Relaxed point defects in Ni2Si3 (P63/mmc)

Each is one defect in a periodic cell, named by the atoms that it adds and removes. Nearby atoms may have rearranged, and its site needn't be the most stable one. Unless it was free, the lattice is the bulk crystal's, which may come from another functional.

Sc in place of one Si atom (Ni28ScSi41), relaxed in r2SCAN:
70
Lattice="7.3129 6.3331 0 1.8282 -9.4997 0 0 0 -11.0774" pbc="T T T"
Si 5.426 -5.321 -10.412
Si 1.824 -5.199 -10.412
Si 3.731 -2.14 -10.412
Si 7.339 -2.118 -10.352
Si 1.813 1.043 -10.351
Si 5.488 1.058 -10.373
Si 7.314 4.248 -10.352
Ni 1.835 -7.25 -9.529
Ni 7.197 -4.286 -9.529
Ni 3.66 -4.22 -9.488
Ni 1.949 -1.124 -9.529
Ni 5.492 -1.043 -9.49
Ni 3.667 2.105 -9.49
Ni 7.306 2.111 -9.49
Si 3.665 -6.352 -8.306
Si 1.811 -3.158 -8.306
Si 5.504 -3.15 -8.307
Sc 0.003 0.002 -8.307
Si 3.644 0.002 -8.306
Si 7.325 -0.012 -8.306
Si 5.496 3.183 -8.307
Ni 1.835 -7.25 -7.084
Ni 7.197 -4.286 -7.084
Ni 3.66 -4.22 -7.125
Ni 1.949 -1.124 -7.084
Ni 5.492 -1.043 -7.124
Ni 3.667 2.105 -7.124
Ni 7.306 2.111 -7.124
Si 7.338 -2.118 -6.262
Si 1.813 1.043 -6.262
Si 7.314 4.247 -6.262
Si 5.426 -5.321 -6.202
Si 1.823 -5.199 -6.202
Si 3.731 -2.14 -6.202
Si 5.488 1.058 -6.241
Si 1.834 -7.347 -4.811
Si 3.66 -4.22 -4.801
Si 7.281 -4.238 -4.811
Si 1.865 -1.076 -4.811
Si 5.521 -1.046 -4.826
Si 3.651 2.081 -4.827
Si 7.293 2.137 -4.826
Ni 7.334 -2.116 -3.956
Ni 1.817 1.046 -3.956
Ni 7.313 4.242 -3.956
Ni 5.459 -5.313 -3.935
Ni 1.814 -5.232 -3.935
Ni 3.706 -2.115 -3.935
Ni 5.488 1.057 -3.947
Si 3.614 -6.344 -2.768
Si 5.523 -3.198 -2.768
Si 1.844 -3.118 -2.768
Si 0.003 0.002 -2.769
Si 3.654 -0.001 -2.768
Si 7.322 -0.002 -2.768
Si 5.489 3.174 -2.768
Ni 5.46 -5.313 -1.601
Ni 1.814 -5.232 -1.601
Ni 3.707 -2.115 -1.601
Ni 7.334 -2.116 -1.58
Ni 1.817 1.046 -1.581
Ni 5.488 1.057 -1.59
Ni 7.313 4.243 -1.58
Si 1.835 -7.347 -0.725
Si 3.66 -4.22 -0.735
Si 7.281 -4.238 -0.725
Si 1.865 -1.076 -0.725
Si 5.521 -1.046 -0.71
Si 3.651 2.081 -0.71
Si 7.293 2.137 -0.71
